Relaxed structures: amorphous Ga42Sn36Zn22 oxide

A learned potential made each cell by melting and quenching, and DFT then relaxed it at 0 K.

A cell of the glass, with its volume free (Ga16O60Sn14Zn8), relaxed in r2SCAN+rVV10:
98
Lattice="10.523 0 0 0 10.523 0 0 0 10.523" pbc="T T T"
O 5.969 3.234 0.006
Sn 1.657 0.227 0.282
O 6.662 6.211 0.369
Ga 9.213 2.094 0.524
Zn 7.607 4.461 0.584
O 4.942 0.487 0.737
O 10.482 3.407 0.703
O 1.607 5.419 0.672
O 2.469 2.162 0.981
O 10.254 0.654 1.118
O 3.498 7.98 1.124
O 8.35 8.29 1.143
O 9.029 5.691 1.191
Ga 6.33 1.766 1.253
O 4.213 4.837 1.571
Sn 5.275 9.158 1.656
O 8.01 2.76 1.8
Ga 0.12 5.125 1.792
Zn 8.898 9.906 1.988
Sn 2.881 6.275 2.093
O 1.959 10.189 2.189
Sn 7.745 6.773 2.328
O 6.989 10.489 2.331
Sn 3.58 3.11 2.527
O 5.31 2.239 2.743
O 1.069 7.123 2.704
O 5.995 7.66 2.718
Zn 0.697 1.22 2.911
O 7.061 5.006 3.012
O 2.167 4.508 3.151
Ga 1.189 8.851 3.233
Ga 8.548 3.584 3.424
O 9.98 4.827 3.524
O 4.595 9.695 3.501
O 10.153 9.856 3.673
O 2.47 1.859 3.756
O 9.973 2.319 3.853
O 3.676 6.587 3.944
Ga 6.507 0.059 4.122
O 8.621 7.387 4.072
Ga 6.077 4.661 4.533
Zn 5.041 7.828 4.451
Sn 3.368 0.356 4.622
Zn 10.232 6.367 4.659
O 4.403 3.887 4.804
O 2.143 9.297 4.829
O 8.02 0.808 4.92
O 7.371 3.379 4.862
Sn 2.698 5.175 5.039
O 5.259 0.832 5.281
O 6.569 8.986 5.289
Ga 0.271 2.947 5.377
O 6.085 6.257 5.616
O 1.371 6.719 5.562
Sn 9.637 10.39 5.618
O 0.613 1.15 5.946
Sn 7.796 7.469 5.946
O 1.678 3.822 6.017
Ga 7.892 2.243 6.251
Zn 4.637 2.508 6.253
O 9.011 5.918 6.318
Ga 2.181 8.178 6.426
O 9.406 8.624 6.533
O 3.264 1.052 6.648
O 9.432 3.313 6.626
O 4.095 8.308 6.634
Zn 5.395 9.832 6.661
O 3.534 5.582 6.827
O 6.327 2.598 7.226
O 8.775 0.847 7.312
O 1.141 9.561 7.378
Ga 1.647 0.845 7.487
Sn 5.1 6.63 7.5
O 6.801 7.71 7.822
Sn 9.463 4.874 7.947
O 6.046 0.14 8.221
O 1.648 7.268 8.226
Ga 2.431 5.493 8.314
O 5.905 5.131 8.493
Sn 10.418 8.365 8.509
O 0.788 4.567 8.6
Ga 7.843 0.255 8.732
Ga 6.552 3.451 8.797
O 9.287 6.719 8.964
O 1.258 1.509 9.196
O 8.357 3.825 9.236
O 3.282 4.084 9.244
O 3.893 6.74 9.218
O 8.744 9.256 9.213
O 3.168 9.911 9.498
Ga 4.963 10.277 9.589
Sn 7.59 7.642 9.834
Ga 2.727 8.073 9.856
Sn 1.651 3.469 10.157
O 0.969 8.862 10.226
O 7.766 1.217 10.284
Zn 4.877 5.137 10.295
O 5.905 8.785 10.268

A cell of the glass, with its volume free (Ga16O60Sn14Zn8), relaxed in r2SCAN+rVV10:
98
Lattice="10.4941 0 0 0 10.4941 0 0 0 10.4941" pbc="T T T"
O 10.451 7.028 0.047
Zn 8.46 7.512 0.023
O 1.206 9.83 0.187
O 7.489 3.09 0.364
O 5.197 8.15 0.386
O 6.828 0.348 0.809
O 2.101 2.001 0.882
O 4.372 5.693 0.924
O 7.476 6.235 1.14
O 4.526 2.632 1.38
Zn 10.442 5.619 1.375
Sn 0.571 8.508 1.413
O 8.992 8.923 1.449
Ga 5.794 6.838 1.513
Sn 6.404 2.249 1.732
O 1.705 4.795 1.662
O 2.563 7.671 1.676
O 9.987 1.184 1.848
Ga 8.385 0.122 1.949
Zn 0.578 3.131 2.174
O 9.488 4.24 2.235
O 4.049 10.434 2.349
Ga 3.274 1.698 2.483
Ga 7.916 5.052 2.564
Sn 3.19 5.852 2.562
O 10.373 7.115 2.756
O 6.538 3.867 3.021
Ga 3.001 9.002 2.961
O 1.231 9.573 3.046
O 7.137 1.024 3.206
O 5.06 6.618 3.222
Zn 8.672 8.209 3.405
O 1.722 2.166 3.484
O 6.632 8.751 3.575
Sn 0.325 0.74 3.777
O 7.993 6.402 3.836
O 3.526 4.368 3.865
O 4.636 1.793 3.971
O 9.109 10.088 3.961
Sn 5.419 10.34 3.972
O 2.405 7.007 4.192
Ga 0.584 6.681 4.388
O 0.756 4.842 4.48
Sn 5.265 3.597 4.644
O 3.886 9.111 4.566
O 9.449 2.112 4.67
Sn 6.359 7.078 4.765
Ga 8.137 0.782 5.191
Ga 10.061 3.686 5.375
Ga 2.355 4.356 5.417
O 1.173 0.409 5.559
O 10.282 7.736 5.64
O 6.411 0.13 5.736
O 6.045 5.172 5.672
O 6.771 2.64 5.839
Ga 3.283 7.606 5.779
O 8.885 4.939 6.016
O 3.833 3.351 6.203
O 5.061 7.524 6.204
O 7.621 7.753 6.331
O 1.034 3.331 6.55
O 2.894 5.788 6.533
O 9.055 0.038 6.733
Sn 0.382 9.493 6.682
Zn 2.129 1.736 6.875
O 2.25 8.673 6.895
Ga 9.163 6.743 6.953
O 3.83 0.745 7.098
Sn 7.289 4.298 7.124
Sn 5.646 1.482 7.151
Sn 3.891 4.646 7.936
O 0.063 5.883 7.892
Sn 6.259 7.514 7.881
O 8.633 3.128 8.043
O 5.68 3.434 8.121
Zn 10.436 3.972 8.22
O 7.668 6.015 8.19
O 9.975 8.495 8.193
O 1.408 0.445 8.318
O 5.125 9.088 8.346
Sn 3.177 9.788 8.441
Ga 8.549 9.916 8.422
O 6.882 0.802 8.576
O 4.931 6.207 8.715
O 3.002 3.109 8.841
Ga 1.078 6.971 8.956
O 7.447 8.653 9.292
Ga 8.023 2.104 9.45
O 2.433 5.631 9.386
O 2.539 8.108 9.372
O 9.214 0.659 9.669
O 4.176 0.244 9.934
O 0.236 3.095 9.908
Ga 3.791 6.934 10.097
Ga 5.813 9.779 10.072
Zn 3.841 2.057 10.166
Sn 0.605 1.125 10.254
Zn 1.969 3.987 10.349

A cell of the glass, with its volume free (Ga16O61Sn14Zn9), relaxed in r2SCAN+rVV10:
100
Lattice="10.5888 0 0 0 10.5888 0 0 0 10.5888" pbc="T T T"
O 5.549 5.374 0.073
O 6.455 0.201 0.186
Zn 1.828 8.823 0.433
Sn 10.529 0.627 0.487
O 1.173 7.035 0.479
O 6.433 7.823 0.49
Ga 7.535 9.354 0.503
O 5.167 2.762 0.858
O 0.479 4.543 0.895
Sn 7.035 2.003 0.998
O 9.116 7.177 1.258
O 9.035 1.559 1.508
Ga 2.89 2.472 1.634
O 3.737 6.83 1.602
Zn 9.625 3.663 1.782
Zn 4.98 4.726 1.817
Sn 1.921 5.753 1.754
O 1.231 1.54 1.875
O 3.03 9.403 1.883
O 0.319 9.631 1.913
O 7.682 3.518 2.248
O 3.036 4.228 2.204
Ga 7.298 7.324 2.297
O 7.97 9.2 2.299
Ga 10.08 8.004 2.688
O 6.692 1.028 2.788
O 3.476 1.42 3.049
O 6.284 5.897 2.973
Ga 3.914 8.277 3.049
Sn 1.87 10.549 3.077
O 0.879 6.567 3.22
O 5.743 8.395 3.311
Ga 8.384 1.789 3.631
O 5.09 3.742 3.617
O 9.776 3.001 3.68
Ga 6.965 4.327 3.746
Ga 6.896 9.839 3.733
O 8.663 7.245 3.754
Sn 5.202 1.76 4.006
O 3.448 6.924 4.322
O 0.415 8.696 4.335
O 3.08 9.638 4.431
O 8.54 0.107 4.49
O 0.856 0.751 4.726
Ga 0.51 2.586 4.817
O 7.046 2.612 4.81
Zn 5.404 6.636 4.767
O 5.702 0.051 4.962
O 1.751 3.914 5.035
Zn 3.635 4.058 5.009
Sn 1.559 7.029 5.122
O 7.712 4.9 5.338
Sn 10.073 9.986 5.532
Sn 8.542 6.677 5.637
O 4.503 2.286 5.875
O 10.496 5.99 5.906
O 6.718 7.508 5.865
O 5.008 5.042 6.07
Ga 2.878 9.727 6.234
O 9.179 8.419 6.465
O 10.393 2.725 6.573
Sn 6.438 3.557 6.649
O 1.759 8.35 6.647
Ga 5.202 0.728 6.692
O 2.449 5.834 6.766
Sn 0.907 4.487 6.951
O 4.504 9.651 7.165
O 6.741 1.599 7.26
O 10.135 0.049 7.425
Zn 6.056 8.418 7.391
O 2.298 0.44 7.453
Ga 0.78 1.559 7.839
Ga 4.113 5.446 7.765
O 7.726 4.479 7.89
O 1.966 3.131 7.982
O 5.054 3.895 8.339
O 7.261 9.645 8.334
O 5.514 6.789 8.429
Zn 1.99 7.41 8.406
Sn 9.223 8.984 8.417
O 0.056 4.935 8.76
O 4.701 1.052 8.894
Ga 6.746 0.756 8.964
O 8.39 7.121 8.996
O 0.217 7.896 8.979
Zn 9.031 3.413 9.075
Ga 3.189 10.504 9.057
O 3.128 6.032 9.292
Sn 7.051 5.657 9.381
O 10.475 2.042 9.513
O 3.425 8.701 9.588
O 7.486 2.332 9.682
Ga 4.481 2.783 9.675
Zn 1.267 3.638 9.826
O 1.573 10.515 10.067
Sn 10.01 6.348 10.19
O 9.144 9.898 10.241
Sn 4.553 7.157 10.334
O 2.808 2.63 10.408
O 8.572 4.847 10.47

A cell of the glass, with its volume free (Ga16O60Sn14Zn8), relaxed in r2SCAN+rVV10:
98
Lattice="10.6359 0 0 0 10.6359 0 0 0 10.6359" pbc="T T T"
Sn 6.459 7.101 0.06
O 5.956 1.755 0.209
O 10.207 6.575 0.236
O 7.368 8.927 0.247
O 8.827 1.238 0.374
O 2.194 5.756 0.354
Sn 5.753 10.304 0.36
O 2.335 3.15 0.865
O 4.83 7.165 1.337
O 0.997 8.534 1.304
O 3.998 10.323 1.257
O 1.097 0.709 1.374
O 10.562 4.196 1.549
Ga 2.296 9.934 1.559
Sn 8.536 4.447 1.729
Ga 0.714 5.933 1.653
O 7.247 6.084 1.72
Zn 3.136 4.627 1.896
Ga 0.967 2.51 1.994
Zn 5.524 2.565 1.96
O 6.664 0.004 2.18
Sn 8.469 0.972 2.344
O 7.473 2.821 2.328
Ga 5.554 5.984 2.581
O 4.813 4.268 2.774
O 10.035 2.086 3.013
O 2.032 5.753 2.975
O 10.142 6.8 2.951
Sn 0.134 8.665 3.132
O 9.316 9.944 3.067
O 4.805 1.523 3.525
O 1.947 9.485 3.453
O 8.534 4.803 3.677
O 1.796 2.594 3.808
Sn 6.001 10.624 4.111
O 4.76 9.04 4.214
O 7.791 1.014 4.383
Zn 7.974 3.06 4.412
O 5.245 6.294 4.404
Ga 3.287 1.749 4.498
Ga 9.288 6.231 4.567
O 7.263 9.127 4.703
Ga 0.164 2.2 4.773
Zn 1.581 5.707 4.759
O 10.075 8.431 5.072
Ga 8.884 9.995 5.114
Sn 2.988 9.218 5.174
Ga 4.783 4.654 5.27
O 10.391 0.52 5.448
O 6.403 3.554 5.461
O 9.504 3.213 5.596
O 7.794 6.606 5.612
Sn 6.141 7.739 5.595
O 2.867 0.443 5.656
O 2.077 7.511 5.679
O 10.631 5.929 5.819
O 4.045 2.809 5.954
O 2.968 5.008 5.985
O 5.809 0.437 6.25
Zn 7.371 4.985 6.54
Ga 5.747 2.208 6.616
Ga 0.357 7.725 6.6
O 4.334 8.433 6.648
O 1.026 2.551 6.681
O 5.467 5.512 6.919
Ga 2.572 3.426 6.979
Zn 3.263 6.764 7.082
O 8.984 9.789 7.144
O 1.265 9.463 7.193
Sn 10.527 0.401 7.44
Ga 10.035 3.395 7.376
O 6.738 8.466 7.45
O 8.7 4.619 7.763
Sn 5.33 9.801 7.891
O 9.193 1.883 8.242
O 6.168 2.986 8.261
O 10.579 7.194 8.352
O 3.916 0.333 8.513
O 3.222 3.58 8.703
Sn 4.937 4.71 8.7
Ga 2.333 10.127 8.655
O 3.643 6.248 8.81
O 0.418 4.271 8.887
Sn 8.171 9.011 8.874
O 6.895 0.115 9.03
O 1.095 0.863 8.972
Sn 9.492 5.614 9.256
O 7.935 6.961 9.268
Sn 7.606 2.174 9.627
O 5.114 8.679 9.721
O 9.932 9.509 9.693
O 2.199 8.689 9.785
Ga 1.913 4.18 9.985
Ga 0.445 8.081 10.069
O 5.829 5.194 10.319
O 8.399 4.045 10.364
Zn 3.469 7.323 10.44
Zn 10.557 0.564 10.508

A cell of the glass, with its volume free (Ga16O59Sn13Zn9), relaxed in r2SCAN+rVV10:
97
Lattice="10.6294 0 0 0 10.6294 0 0 0 10.6294" pbc="T T T"
O 1.888 8.986 0.029
Zn 3.87 3.63 0.219
Ga 7.985 0.312 0.294
O 8.468 2.075 0.29
O 7.124 5.321 0.343
Zn 0.61 10.423 0.295
Zn 7.168 3.456 0.435
O 9.381 9.807 0.507
Ga 10.298 5.988 0.614
O 6.025 7.731 0.639
Sn 10.32 2.641 0.989
O 4.281 10.499 1.113
O 8.956 7.072 1.391
Ga 5.35 1.429 1.478
O 6.774 0.156 1.688
O 1.064 6.304 1.791
Zn 1.917 8.065 1.775
O 0.838 1.047 1.855
O 3.856 2.604 1.971
O 1.27 3.558 1.981
Sn 5.549 9.179 2.04
Sn 7.187 6.319 2.078
Ga 9.403 8.728 2.05
O 6.39 2.852 2.372
O 0.509 9.064 2.568
O 5.379 5.714 2.687
Ga 2.253 2.032 2.762
O 3.592 8.299 2.788
O 9.552 2.229 2.859
Ga 1.394 5.041 3.091
O 8.225 4.897 3.198
O 6.817 8.02 3.151
Zn 4.797 3.954 3.255
O 8.886 9.969 3.415
Ga 4.137 6.699 3.629
Sn 0.158 0.183 3.651
Sn 7.913 2.917 3.66
O 5.093 10.275 3.749
O 2.203 0.35 3.763
O 3.051 5.286 3.772
O 9.262 7.248 4.213
Ga 3.418 9.714 4.272
O 2.242 2.884 4.474
O 0.297 4.943 4.638
Ga 9.04 8.881 4.935
O 7.484 1.442 4.98
O 5.253 3.57 5.107
Zn 6.563 7.524 5.075
O 4.67 7.632 5.133
Zn 5.786 0.609 5.239
Sn 8.995 5.585 5.184
O 0.082 9.541 5.341
O 10.425 1.453 5.353
O 8.836 3.563 5.461
O 7.024 5.721 5.548
Sn 0.631 3.267 5.674
Ga 3.696 2.856 5.834
O 3.939 1.054 5.893
O 2.923 9.221 5.988
O 7.686 8.673 6.135
Sn 8.679 1.799 6.595
Ga 5.975 4.646 6.674
O 2.234 3.537 6.941
O 4.414 5.694 6.883
Sn 3.877 7.676 7.02
O 6.085 0.181 7.111
Ga 0.135 10.193 7.053
O 9.553 5.769 7.179
Ga 3.175 0.05 7.273
O 8.997 0.035 7.499
O 1.449 0.748 7.57
O 10.311 2.98 7.565
O 4.806 3.282 7.638
O 7.507 2.608 7.978
O 2.39 6.614 8.039
O 0.205 8.617 7.983
Sn 7.206 9.376 7.971
O 5.593 7.954 8.137
Sn 3.302 4.784 8.292
O 6.947 5.148 8.281
Ga 9.629 7.211 8.316
O 3.132 9.047 8.43
Zn 8.77 4.29 8.467
Sn 5.749 1.653 8.554
Ga 1.224 2.345 8.609
O 3.896 0.892 8.82
O 8.023 7.821 8.996
Ga 1.591 7.972 9.091
O 6.822 0.026 9.515
O 2.353 3.551 9.565
Sn 6.206 6.517 9.569
O 0.184 6.799 9.7
O 4.426 5.373 9.894
O 0.428 1.552 10.049
Zn 3.58 10.039 10.07
O 5.536 2.457 10.461
O 9.786 4.341 10.595
